Relaxed surfaces of La3Se3S10Hf5Ga (C2/m)

Miller indices refer to the conventional cell with roughly a = 6.2 Å, b = 17.9 Å, c = 18.8 Å, beta = 89.6°. A slab's termination, or an adsorbate's site, needn't be the most stable one. Unless it was free, the lattice is the bulk crystal's, which may come from another functional.

A (150) slab (8 Ga, 40 Hf, 24 La, 80 S and 24 Se atoms), relaxed in r2SCAN with the first 72 atoms held:
176
Lattice="17.7977 0 0 0.1248 18.6991 0 0 0 28.8771" pbc="T T F"
Se 12.677 1.182 12.024
La 12.716 16.839 12.026
Se 5.991 17.537 12.513
La 5.721 1.934 12.61
S 5.44 7.231 12.794
S 1.896 7.26 12.779
S 9.021 7.26 12.788
S 12.594 7.272 12.768
S 16.159 7.272 12.777
Hf 1.901 12.905 12.794
Hf 5.497 12.865 12.783
Hf 9.029 12.905 12.809
Hf 12.536 12.865 12.812
Hf 16.111 12.865 12.838
Se 16.826 1.178 13.036
La 16.897 16.835 13.093
La 10.035 1.804 13.528
Se 10.106 17.461 13.584
Hf 0.105 5.734 13.812
Hf 7.233 5.734 13.827
Hf 3.637 5.775 13.838
Hf 10.821 5.774 13.783
Hf 14.396 5.774 13.809
S 0.113 11.379 13.832
S 3.694 11.408 13.827
S 7.238 11.379 13.842
S 10.773 11.367 13.844
S 14.338 11.367 13.853
La 3.414 16.705 14.011
Se 3.143 1.102 14.108
La 14.216 1.8 14.595
Se 14.255 17.457 14.596
Ga 16.037 9.314 14.669
S 1.913 4.236 14.836
S 5.441 4.179 14.828
S 12.583 4.241 14.81
S 5.473 14.448 14.85
S 9.05 4.241 14.856
S 16.142 4.179 14.866
S 1.904 14.391 14.881
S 9.032 14.386 14.906
S 12.565 14.386 14.86
S 16.174 14.448 14.888
Ga 5.578 9.313 15.047
Se 7.36 1.17 15.12
La 7.399 16.827 15.121
Se 0.674 17.525 15.609
La 0.404 1.922 15.706
S 0.123 7.219 15.889
S 3.704 7.248 15.884
S 14.377 7.248 15.874
S 7.277 7.26 15.863
S 10.842 7.26 15.872
Hf 0.18 12.852 15.878
Hf 3.712 12.893 15.904
Hf 7.219 12.853 15.907
Hf 10.794 12.853 15.934
Hf 14.382 12.893 15.889
Se 11.509 1.166 16.132
La 11.58 16.823 16.188
La 4.718 1.792 16.624
Se 4.789 17.449 16.68
Hf 1.916 5.722 16.922
Hf 12.586 5.722 16.907
Hf 5.504 5.762 16.878
Hf 9.079 5.762 16.904
Hf 16.117 5.762 16.934
S 1.921 11.367 16.938
S 5.456 11.355 16.939
S 9.021 11.355 16.948
S 12.594 11.367 16.928
S 16.175 11.396 16.922
Se 13.584 1.116 8.058
S 12.614 14.151 8.221
La 13.801 16.798 8.226
S 16.098 14.686 8.537
S 5.402 14.653 8.636
Ga 16.011 8.529 8.742
S 1.939 14.8 8.747
S 8.977 14.765 8.767
Se 0.081 1.159 8.972
S 14.415 6.539 9.223
La 17.886 16.961 9.171
S 7.22 6.621 9.294
S 0.076 6.838 9.343
Se 11.264 17.439 9.449
La 11.159 1.637 9.649
S 3.67 7.129 9.608
S 10.834 7.089 9.63
Hf 10.776 13.339 9.786
Hf 14.373 13.293 9.848
Hf 17.88 13.314 9.812
Hf 3.633 13.303 9.904
Hf 7.201 13.396 9.858
Se 4.276 1.083 10.023
La 4.277 16.9 10.152
La 15.367 1.752 10.377
S 1.848 11.638 10.46
S 16.117 11.638 10.49
S 5.449 11.664 10.486
S 9.013 11.712 10.457
S 12.548 11.665 10.538
Se 15.356 17.496 10.612
Hf 12.625 5.842 10.823
Hf 1.863 5.908 10.801
Hf 5.459 5.862 10.795
Hf 8.99 5.898 10.792
Hf 16.163 5.828 10.853
Se 8.542 1.091 10.963
La 8.804 16.785 10.998
La 1.749 1.739 11.411
Ga 3.595 9.139 11.35
S 10.781 4.205 11.536
Ga 10.823 9.133 11.497
S 0.135 4.223 11.612
S 3.662 4.24 11.62
Se 1.71 17.451 11.589
S 7.249 4.249 11.691
S 14.398 4.203 11.718
S 0.103 14.482 11.878
S 14.379 14.502 11.946
S 3.689 14.575 11.94
S 10.79 14.574 11.863
S 7.237 14.539 11.967
Se 15.703 1.138 17.218
La 15.831 16.827 17.302
S 7.197 4.056 17.621
S 10.846 3.973 17.671
S 14.385 4.072 17.679
Se 8.941 17.499 17.678
La 8.863 1.762 17.761
S 0.125 4.061 17.775
S 3.706 4.152 17.838
S 7.239 14.426 17.997
S 14.376 14.364 18.019
S 0.152 14.382 18.121
S 3.676 14.408 18.089
S 10.834 14.363 18.099
Se 2.159 1.177 18.162
Ga 10.816 9.547 18.248
La 2.069 16.901 18.33
Ga 0.195 9.481 18.35
La 13.008 1.731 18.599
Se 13.199 17.558 18.603
Hf 1.953 12.716 18.919
Hf 12.614 12.742 18.92
Hf 16.149 12.749 18.935
Hf 5.46 12.813 18.858
Hf 9.018 12.792 18.878
La 6.27 16.944 19.094
Se 6.276 1.145 19.173
S 5.568 6.874 19.209
S 16.101 6.931 19.243
S 12.525 6.735 19.317
S 1.919 7.02 19.26
S 9.043 6.684 19.356
La 17.436 1.769 19.631
Hf 7.243 5.014 19.825
Hf 14.386 5.137 19.827
Hf 0.143 5.334 19.811
Se 17.398 17.583 19.785
Hf 10.797 4.922 19.851
Hf 3.682 5.366 19.885
S 0.155 11.48 20.101
S 10.784 11.519 20.08
S 3.752 11.834 20.391
S 14.39 11.984 20.414
S 7.208 12.088 20.477
La 3.852 1.698 20.604
S 8.98 3.396 20.611
Se 3.883 17.458 20.708
S 12.662 3.569 20.847
S 1.862 3.795 20.915
Ga 5.607 10.11 20.952
S 16.215 3.976 21.108
S 5.363 4.149 21.302

A (100) slab (8 Ga, 40 Hf, 24 La, 80 S and 24 Se atoms), relaxed in r2SCAN:
176
Lattice="17.9081 0 0 0 18.6995 0 0 0 28.0443" pbc="T T F"
S 3.631 14.109 7.547
S 14.353 14.068 7.527
S 0.03 14.605 7.867
S 7.11 14.652 7.907
S 10.864 14.659 7.908
Ga 7.108 8.646 7.976
S 5.371 6.797 8.582
S 8.821 6.813 8.568
S 12.502 6.822 8.58
S 1.779 7.047 8.739
S 16.075 7.22 8.851
Hf 5.38 13.203 9.021
Hf 12.599 13.2 9.013
Hf 1.865 13.302 9.019
Hf 16.111 13.287 9.022
Hf 8.989 13.374 9.035
Se 0.024 1.256 9.391
Se 6.014 1.307 9.404
Se 11.945 1.316 9.417
La 6.038 16.972 9.503
La 11.893 16.973 9.514
Se 14.908 17.542 9.467
Se 3.04 17.579 9.495
La 8.973 1.715 9.616
Se 8.969 17.557 9.566
La 14.935 1.745 9.687
La 3.033 1.803 9.736
S 0.041 11.677 9.733
S 7.232 11.676 9.717
S 10.742 11.692 9.723
La 0.031 16.864 9.692
S 3.565 11.589 9.841
S 14.406 11.588 9.853
Hf 10.718 6.065 10.037
Hf 7.093 5.888 10.117
Hf 3.54 6.032 10.108
Hf 14.266 6.075 10.081
Hf 17.884 6.061 10.055
S 16.083 4.366 10.82
Ga 15.959 9.335 10.755
S 1.729 4.339 10.871
S 5.248 4.32 10.933
S 8.983 4.36 10.868
S 12.499 4.424 10.937
Ga 1.958 9.553 10.872
S 5.331 14.564 11.02
S 12.652 14.565 11.016
S 1.799 14.6 11.063
S 8.987 14.559 11.071
S 16.18 14.594 11.062
S 7.141 7.374 11.994
S 10.681 7.439 12.011
S 17.87 7.436 12.011
S 3.566 7.453 12.04
S 14.268 7.479 12.035
Hf 0.046 12.929 12.122
Hf 3.621 12.94 12.086
Hf 14.365 12.923 12.085
Hf 7.158 12.985 12.067
Hf 10.799 12.993 12.071
La 0.005 2.067 12.372
Se 8.968 1.247 12.48
Se 14.936 1.298 12.53
La 5.979 1.968 12.55
La 3.004 16.946 12.49
La 14.919 16.947 12.464
Se 5.985 17.62 12.484
Se 11.943 17.636 12.481
Se 2.988 1.289 12.565
La 11.959 2.002 12.552
Se 0.006 17.644 12.579
La 8.964 16.893 12.682
S 5.424 11.382 12.938
S 1.83 11.385 12.962
S 12.542 11.409 12.955
S 16.158 11.41 12.971
S 8.991 11.458 12.953
Hf 1.788 5.884 13.08
Hf 5.351 5.874 13.111
Hf 8.928 5.86 13.096
Hf 12.459 5.92 13.132
Hf 16.042 5.894 13.096
S 3.564 4.345 14.017
S 7.153 4.27 14.024
S 10.698 4.28 14.019
S 14.244 4.349 13.988
S 17.863 4.385 14.019
Ga 6.994 9.417 14.04
Ga 10.914 9.473 14.005
S 0.045 14.504 14.026
S 14.344 14.545 14.027
S 7.21 14.61 14.026
S 10.755 14.619 14.02
S 3.664 14.54 14.056
Hf 1.866 12.995 14.949
Hf 5.449 12.97 14.912
Hf 8.98 13.03 14.948
Hf 12.557 13.015 14.934
Hf 16.12 13.006 14.964
S 8.917 7.431 15.091
S 1.75 7.48 15.073
S 5.367 7.481 15.09
S 12.484 7.507 15.106
S 16.078 7.505 15.082
La 8.944 1.996 15.363
Se 17.902 1.245 15.465
La 5.949 16.887 15.492
La 11.93 16.921 15.495
Se 2.972 17.591 15.515
Se 14.92 17.601 15.48
Se 5.965 1.254 15.563
Se 11.923 1.269 15.561
La 2.989 1.942 15.58
La 14.904 1.944 15.554
Se 8.94 17.642 15.564
La 17.903 16.823 15.672
Hf 17.862 5.96 15.922
Hf 7.109 5.897 15.974
Hf 10.75 5.905 15.978
Hf 14.287 5.949 15.958
Hf 3.543 5.966 15.959
S 3.64 11.411 16.01
S 14.342 11.437 16.005
S 0.038 11.454 16.034
S 7.227 11.45 16.034
S 10.767 11.515 16.051
S 1.728 4.296 16.982
S 5.256 4.325 17.029
S 8.921 4.33 16.973
S 12.577 4.325 17.024
S 16.109 4.289 16.982
S 5.409 14.466 17.107
S 12.66 14.57 17.112
Ga 15.95 9.337 17.172
S 1.826 14.524 17.224
S 8.925 14.53 17.177
S 16.179 14.55 17.173
Ga 1.949 9.555 17.289
Hf 14.369 12.857 17.936
Hf 10.815 13.001 17.927
Hf 0.024 12.829 17.989
Hf 3.642 12.815 17.963
Hf 7.19 12.825 18.007
S 3.502 7.301 18.192
S 14.343 7.301 18.204
S 7.166 7.198 18.321
S 10.676 7.214 18.327
S 17.867 7.213 18.311
La 14.875 17.087 18.308
La 17.878 2.025 18.352
La 2.973 17.144 18.357
La 8.935 17.175 18.428
Se 8.939 1.332 18.478
Se 14.868 1.31 18.549
La 6.016 1.916 18.53
La 11.87 1.918 18.541
Se 3 1.347 18.577
Se 5.963 17.574 18.628
Se 11.894 17.582 18.641
Se 17.884 17.634 18.653
Hf 8.919 5.515 19.01
Hf 1.797 5.602 19.022
Hf 16.043 5.587 19.025
Hf 5.309 5.69 19.031
Hf 12.528 5.687 19.023
S 1.833 11.669 19.193
S 16.129 11.843 19.305
S 5.407 12.068 19.465
S 9.087 12.077 19.476
S 12.537 12.092 19.462
S 7.044 4.23 20.137
S 10.798 4.237 20.137
Ga 10.8 10.244 20.068
S 17.878 4.284 20.177
S 3.555 4.821 20.518
S 14.277 4.781 20.497

A (151) slab (8 Ga, 40 Hf, 24 La, 80 S and 24 Se atoms), relaxed in r2SCAN with the first 68 atoms held:
176
Lattice="17.7977 0 0 -5.1924 18.9417 0 0 0 28.9896" pbc="T T F"
La 0.404 3.552 12.318
La 2.082 18.655 12.362
S -3.413 16.213 12.522
S 3.715 16.211 12.549
S 7.247 16.204 12.503
S 0.156 16.264 12.483
S 10.856 16.27 12.521
Se 0.549 0.482 12.729
Hf 5.504 7.532 12.847
Se 11.509 2.876 12.862
Hf -1.68 7.542 12.902
Hf 1.916 7.5 12.897
Hf 9.079 7.537 12.873
Hf 12.586 7.497 12.883
Ga 10.72 11.17 13.143
La 4.718 3.574 13.245
La 6.262 18.825 13.415
Ga 0.261 11.23 13.517
Se 4.664 0.582 13.798
Hf -1.605 14.902 13.777
Hf 1.902 14.863 13.786
Hf 5.477 14.867 13.813
Hf 9.065 14.9 13.762
Hf 12.661 14.858 13.758
Se 15.624 2.976 13.931
S 0.124 6.13 14.139
S 7.266 6.188 14.111
S 14.394 6.187 14.137
S 10.825 6.136 14.177
S 3.733 6.195 14.157
La 8.899 3.744 14.298
La 10.577 18.847 14.342
S -1.613 9.329 14.68
S 1.96 9.338 14.657
S 5.525 9.339 14.666
S 9.059 9.328 14.67
S 12.604 9.302 14.69
Se 8.813 0.744 14.797
Se 2.043 3.208 14.919
S -3.396 13.566 15.046
S 0.139 13.554 15.05
S 7.277 13.564 15.036
S 10.857 13.592 15.026
S 3.703 13.555 15.058
La 1.957 0.207 15.418
La 12.884 4.046 15.374
S 12.636 16.758 15.538
S -1.602 16.705 15.604
S 1.93 16.698 15.559
S 9.067 16.707 15.578
S 5.539 16.764 15.576
Se 13.03 0.976 15.784
Se 6.192 3.37 15.918
Hf 0.187 8.026 15.903
Hf 3.762 8.031 15.929
Hf 7.269 7.991 15.938
Hf 10.8 8.036 15.958
Hf 14.397 7.994 15.953
Ga 5.402 11.663 16.199
La -0.599 4.068 16.301
La 6.138 0.377 16.47
Ga 12.742 11.724 16.572
Hf -3.415 15.357 16.842
Hf 3.747 15.394 16.818
Hf 7.344 15.352 16.813
Hf 10.875 15.396 16.833
Se 17.145 1.076 16.853
Hf 0.16 15.361 16.868
Se 8.267 1.903 7.99
S 9.032 7.302 8.197
S 1.916 7.568 8.287
S 12.63 7.867 8.317
S 5.502 8.027 8.487
S -1.597 8.08 8.463
La 3.164 17.887 8.644
Se 12.549 2.072 8.888
S 1.971 15.247 9.033
S 5.445 15.82 9.265
S 12.556 15.809 9.339
S -1.648 15.911 9.443
S 9.063 15.91 9.394
La 5.849 2.712 9.468
La 7.248 18.168 9.583
Se 0.625 18.752 9.73
Hf 10.854 7.144 9.811
Ga -1.641 10.212 9.834
Se 16.749 2.242 9.916
Hf 7.309 7.022 9.891
Hf 0.178 7.076 9.92
Hf 3.658 7.126 9.916
Hf 14.354 7.181 9.867
Ga 5.52 10.18 9.909
La 10.047 2.951 10.143
La 11.489 18.352 10.501
Hf 7.232 14.645 10.73
Hf -3.428 14.706 10.7
Hf 0.136 14.664 10.694
Se 3.232 2.388 10.833
Hf 3.722 14.62 10.763
Hf 10.79 14.66 10.773
Se 9.908 0.061 10.87
S 5.461 5.578 10.93
S 12.6 5.674 10.945
S 16.139 5.647 10.995
S 9.128 5.642 11.107
S 1.956 5.652 11.075
La 14.22 3.118 11.156
La -1.819 18.354 11.363
S 7.289 8.846 11.506
S 10.83 8.862 11.533
S 0.13 8.862 11.558
S 3.714 8.908 11.554
S 14.381 8.912 11.551
S -1.625 13.216 11.707
S 9.019 13.156 11.711
S 12.6 13.18 11.718
Se 14.098 0.185 11.826
S 1.898 13.184 11.787
S 5.477 13.162 11.753
Se 7.373 2.696 11.904
S 1.881 6.46 16.909
Se 10.393 3.521 17
S 5.53 6.391 16.972
S 9.07 6.484 16.952
S 12.603 6.492 17.058
S -1.615 6.59 17.102
La 3.547 4.222 17.431
La 10.397 0.565 17.567
Se 3.496 1.278 17.833
Se 14.645 3.7 17.919
S 0.249 9.488 18.02
S 10.785 9.577 18.046
S 14.394 9.659 18.047
S 7.201 9.383 18.139
S 1.965 13.972 18.138
S 5.534 14.016 18.144
S 9.091 13.977 18.15
S 3.728 9.338 18.204
S -1.63 13.994 18.176
S 12.627 14.026 18.181
La 7.698 4.335 18.259
La 14.441 0.781 18.569
S -3.432 17.21 18.64
Se 7.763 1.502 18.73
S 0.204 17.199 18.744
S 3.733 17.2 18.658
S 7.323 17.219 18.759
S 10.876 17.196 18.76
Se 0.957 3.83 18.918
Hf 1.927 7.762 18.928
Hf 9.071 7.892 18.892
Hf -1.642 8.116 18.929
Hf 12.619 8.08 18.859
Hf 5.483 7.674 18.972
La 0.83 0.95 19.322
La 12.132 4.525 19.276
Ga 0.171 12.626 19.733
Ga 7.325 12.619 19.8
Hf 1.997 15.729 19.803
Hf -1.604 15.787 19.811
Hf 5.488 15.762 19.822
Se 11.974 1.702 19.89
Hf 9.111 15.687 19.856
Hf 12.628 15.723 19.923
S 3.663 6.28 19.956
La 16.338 4.616 20.249
S 7.348 6.515 20.173
S 14.34 6.732 20.197
S 10.892 6.94 20.347
S 0.044 7.149 20.525
Se 16.242 1.729 20.821
S 0.177 14.738 21.199
S 7.282 14.719 21.23
S 10.839 15.07 21.43
S 3.752 15.257 21.43
S -3.34 15.482 21.503

A (150) slab (8 Ga, 40 Hf, 24 La, 80 S and 24 Se atoms), relaxed in r2SCAN with the first 64 atoms held:
176
Lattice="17.7977 0 0 0.1248 18.6991 0 0 0 29.1059" pbc="T T F"
La 12.202 16.765 12.158
Se 11.931 1.162 12.255
La 5.206 1.86 12.742
Se 5.245 17.517 12.744
Ga 7.027 9.374 12.816
S 7.133 4.239 13.014
S 14.229 4.239 12.975
S 0.041 4.301 13.003
S 3.573 4.302 12.957
S 10.702 4.296 12.983
S 3.555 14.446 13.007
S 7.164 14.508 13.035
S 10.692 14.451 13.028
S 14.261 14.508 12.997
S 17.82 14.446 13.053
Ga 14.366 9.373 13.194
Se 16.148 1.23 13.267
La 16.187 16.887 13.269
Se 9.462 17.585 13.756
La 9.192 1.982 13.853
S 1.832 7.32 14.019
S 5.367 7.308 14.021
S 8.911 7.279 14.036
S 12.492 7.308 14.031
S 16.065 7.32 14.011
Hf 8.968 12.913 14.025
Hf 5.372 12.953 14.037
Hf 1.784 12.913 14.081
Hf 16.007 12.913 14.054
Hf 12.5 12.953 14.052
Se 2.499 1.226 14.279
La 2.57 16.883 14.335
La 13.506 1.853 14.771
Se 13.577 17.509 14.827
Hf 14.292 5.822 15.025
Hf 0.069 5.822 15.052
Hf 3.576 5.782 15.054
Hf 7.108 5.823 15.081
Hf 10.704 5.782 15.069
S 3.584 11.428 15.075
S 10.709 11.427 15.085
S 14.244 11.415 15.087
S 17.809 11.415 15.095
S 7.165 11.456 15.069
La 6.885 16.753 15.253
Se 6.614 1.15 15.35
La 17.687 1.848 15.837
Se 17.726 17.505 15.839
Ga 1.71 9.362 15.911
S 1.815 4.227 16.109
S 8.912 4.227 16.071
S 5.384 4.284 16.078
S 12.521 4.289 16.099
S 16.054 4.29 16.053
S 5.375 14.439 16.123
S 12.503 14.434 16.149
S 16.036 14.434 16.103
S 1.847 14.496 16.131
S 8.944 14.496 16.092
Ga 9.049 9.361 16.29
Se 10.831 1.218 16.362
La 10.87 16.875 16.364
La 3.875 1.97 16.948
Se 4.145 17.573 16.851
S 5.322 6.373 7.381
S 16.017 6.502 7.467
S 8.958 6.613 7.46
S 12.515 6.954 7.716
S 1.799 7.026 7.773
Se 6.234 17.449 8.669
La 5.977 1.541 8.901
Hf 7.141 5.855 8.905
Hf 14.302 5.743 8.997
Hf 3.586 5.814 9.007
Hf 10.69 5.804 8.95
Hf 17.78 5.855 9.021
Se 17.108 0.906 9.216
Ga 12.468 8.858 9.399
Ga 1.808 8.906 9.546
S 16.079 14.025 9.481
La 17.268 16.696 9.504
S 12.488 4.059 9.719
S 5.279 14.178 9.746
S 8.824 14.235 9.738
Se 10.528 17.655 9.701
S 8.875 4.224 9.826
S 1.787 4.259 9.846
S 1.776 14.472 9.798
S 5.394 4.203 9.943
S 12.447 14.498 9.917
La 10.39 1.776 9.988
S 16.103 4.196 9.959
Se 3.546 1.044 10.217
La 3.845 16.677 10.329
Se 14.734 17.487 10.726
La 14.675 1.821 10.813
S 3.607 7.343 10.882
S 7.149 7.303 10.856
S 10.7 7.285 10.856
S 14.236 7.268 10.874
S 17.802 7.361 10.911
Hf 10.692 13.155 11.017
Hf 14.241 13.163 11.004
La 8.029 16.817 11
Hf 3.501 13.031 11.093
Hf 7.083 13.064 11.108
Hf 17.819 13.097 11.076
Se 7.73 1.195 11.212
La 0.961 1.826 11.537
S 1.728 11.454 11.849
S 8.914 11.486 11.844
S 15.989 11.522 11.849
S 12.492 11.551 11.795
Se 1.113 17.481 11.787
S 5.318 11.438 11.875
Hf 1.807 5.822 12.032
Hf 5.404 5.793 12.042
Hf 8.889 5.764 12.022
Hf 12.45 5.792 12.068
Hf 16.026 5.758 12.066
Hf 3.627 12.943 17.038
Hf 17.848 12.977 17.04
Hf 10.672 12.942 17.064
Hf 14.269 12.913 17.074
Hf 7.187 12.971 17.084
S 10.758 7.297 17.231
Se 14.963 1.254 17.319
S 0.087 7.213 17.257
S 3.585 7.184 17.311
S 7.162 7.249 17.262
S 14.348 7.281 17.256
La 15.116 16.91 17.569
Se 8.346 17.54 17.894
Hf 16.055 5.638 18.03
Hf 8.993 5.672 17.998
Hf 12.575 5.704 18.013
La 8.048 1.918 18.106
Hf 1.835 5.572 18.102
Hf 5.384 5.58 18.089
S 8.927 11.432 18.25
S 12.47 11.392 18.224
S 16.072 11.374 18.195
S 1.84 11.467 18.231
S 5.377 11.45 18.25
La 1.401 16.914 18.293
Se 1.342 1.248 18.38
La 12.231 2.058 18.777
Se 12.53 17.691 18.888
S 17.771 14.539 19.147
La 5.686 16.959 19.118
S 3.629 4.238 19.189
S 10.682 14.532 19.163
S 14.3 4.263 19.308
S 7.201 14.511 19.279
S 14.29 14.476 19.26
Se 5.548 1.08 19.405
S 7.252 4.5 19.368
S 10.797 4.557 19.36
S 3.588 14.676 19.387
La 16.606 2.039 19.602
S 17.795 4.71 19.625
Ga 14.268 9.829 19.56
Ga 3.608 9.877 19.707
Se 16.766 17.829 19.89
Hf 12.49 12.921 20.099
Hf 16.094 12.881 20.085
Hf 1.774 12.992 20.109
Hf 5.387 12.932 20.156
Hf 8.936 12.88 20.201
La 10.099 17.194 20.205
Se 9.843 1.286 20.437
S 14.278 11.709 21.333
S 3.562 11.781 21.39
S 7.118 12.122 21.646
S 17.857 12.233 21.639
S 10.754 12.362 21.725

A (010) slab (4 Ga, 20 Hf, 12 La, 40 S and 12 Se atoms), relaxed in r2SCAN:
88
Lattice="6.1525 0 0 0.1444 18.699 0 0 0 31.8105" pbc="T T F"
S 0.277 4.352 7.654
S 4.055 7.048 7.661
S 2.241 11.651 7.661
S 6.02 14.347 7.654
Hf 2.139 5.759 8.312
Hf 4.158 12.94 8.312
Se 4.605 1.169 8.46
Se 1.692 17.53 8.46
La 1.483 1.792 8.643
La 4.814 16.907 8.643
Ga 3.148 9.349 9.12
Hf 5.187 5.74 9.539
Hf 1.11 12.959 9.539
S 3.201 4.086 9.731
S 1.003 7.383 9.668
S 5.294 11.316 9.668
S 3.096 14.613 9.731
La 4.488 1.95 11.448
S 0.076 4.274 11.385
Hf 2.113 5.789 11.425
S 4.196 7.237 11.372
S 2.101 11.462 11.372
Hf 4.184 12.91 11.425
S 6.221 14.425 11.385
La 1.809 16.749 11.448
Se 1.491 1.142 11.499
Se 4.806 17.557 11.499
S 3.146 4.195 13.2
Hf 5.184 5.771 13.167
S 1.074 7.319 13.207
S 5.223 11.38 13.207
Hf 1.113 12.928 13.167
S 3.15 14.504 13.2
Ga 3.148 9.349 13.361
Se 4.643 1.192 14.431
La 1.605 1.863 14.437
La 4.692 16.836 14.437
Se 1.654 17.507 14.431
Hf 2.137 5.817 14.89
Hf 4.16 12.882 14.89
S 0.075 4.308 15.03
S 4.197 7.258 14.999
S 2.1 11.441 14.999
S 6.222 14.391 15.03
S 3.151 4.308 16.78
S 1.121 7.258 16.812
S 5.176 11.441 16.812
S 3.146 14.391 16.78
Hf 5.213 5.817 16.921
Hf 1.084 12.882 16.921
Se 1.567 1.192 17.379
La 4.681 1.863 17.373
La 1.616 16.836 17.373
Se 4.73 17.507 17.379
Ga 0.072 9.349 18.45
S 0.07 4.195 18.61
Hf 2.108 5.771 18.643
S 4.15 7.319 18.603
S 2.147 11.38 18.603
Hf 4.189 12.928 18.643
S 6.227 14.504 18.61
Se 4.567 1.142 20.311
Se 1.73 17.557 20.311
La 1.411 1.95 20.362
S 3.152 4.274 20.426
Hf 5.189 5.789 20.386
S 1.12 7.237 20.438
S 5.177 11.462 20.438
Hf 1.108 12.91 20.386
S 3.144 14.425 20.426
La 4.885 16.749 20.362
S 0.125 4.086 22.08
S 4.079 7.383 22.143
S 2.218 11.316 22.143
S 6.172 14.613 22.08
Hf 2.111 5.74 22.272
Hf 4.186 12.959 22.272
Ga 0.072 9.349 22.69
La 4.56 1.792 23.168
La 1.737 16.907 23.168
Se 1.529 1.169 23.351
Se 4.768 17.53 23.351
Hf 5.215 5.759 23.499
Hf 1.082 12.94 23.499
S 0.979 7.048 24.149
S 5.318 11.651 24.149
S 3.353 4.352 24.157
S 2.944 14.347 24.157
